Relaxed surfaces of Sr4Ti4N7C (P-42m)

Miller indices refer to the conventional cell with roughly a = 5.5 Å, c = 7.7 Å. A slab's termination, or an adsorbate's site, needn't be the most stable one. Unless it was free, the lattice is the bulk crystal's, which may come from another functional.

A (001) slab (2 C, 14 N, 8 Sr and 8 Ti atoms), relaxed in r2SCAN:
32
Lattice="5.51 0 0 0 5.51 0 0 0 28.3893" pbc="T T F"
Sr 4.15 1.36 7.695
Sr 1.36 4.15 7.695
N 1.396 1.396 7.826
N 4.114 4.114 7.826
Ti 1.395 1.395 9.648
Ti 4.115 4.115 9.648
C 0 0 10.307
N 2.755 0 10.326
N 0 2.755 10.326
N 2.755 2.755 10.337
Ti 4.12 1.39 11.003
Ti 1.39 4.12 11.003
N 4.128 1.382 12.835
N 1.382 4.128 12.835
Sr 1.37 1.37 12.945
Sr 4.14 4.14 12.945
Sr 4.14 1.37 15.444
Sr 1.37 4.14 15.444
N 1.382 1.382 15.555
N 4.128 4.128 15.555
Ti 1.39 1.39 17.387
Ti 4.12 4.12 17.387
C 0 0 18.083
N 2.755 0 18.063
N 0 2.755 18.063
N 2.755 2.755 18.052
Ti 4.115 1.395 18.742
Ti 1.395 4.115 18.742
N 4.114 1.396 20.564
N 1.396 4.114 20.564
Sr 1.36 1.36 20.694
Sr 4.15 4.15 20.694

A (001) slab (1 C, 7 N, 4 Sr and 4 Ti atoms), relaxed in RPBE:
16
Lattice="5.579 0 0 0 5.579 0 0 0 20.7257" pbc="T T F"
Sr 4.205 1.374 7.706
Sr 1.374 4.205 7.706
N 1.403 1.403 7.834
N 4.176 4.176 7.834
Ti 1.41 1.41 9.676
Ti 4.169 4.169 9.676
C 0 0 10.363
N 2.789 0 10.363
N 0 2.789 10.363
N 2.789 2.789 10.363
Ti 4.169 1.41 11.05
Ti 1.41 4.169 11.05
N 4.176 1.403 12.891
N 1.403 4.176 12.891
Sr 1.374 1.374 13.02
Sr 4.205 4.205 13.02

A (001) slab with N added as an adsorbate (1 C, 8 N, 4 Sr and 4 Ti atoms), relaxed in RPBE with the first 10 atoms held:
17
Lattice="5.579 0 0 0 5.579 0 0 0 20.7257" pbc="T T F"
Sr 4.205 1.374 6.456
Sr 1.374 4.205 6.456
N 1.403 1.403 6.584
N 4.176 4.176 6.584
Ti 1.41 1.41 8.426
Ti 4.169 4.169 8.426
C 0 0 9.113
N 2.789 0 9.113
N 0 2.789 9.113
N 2.789 2.789 9.113
Ti 1.38 4.199 9.697
Ti 4.168 1.412 9.797
N 1.355 4.224 11.629
N 4.163 1.416 11.653
Sr 1.336 1.411 11.869
Sr 4.169 4.245 11.869
N 1.319 4.259 12.898
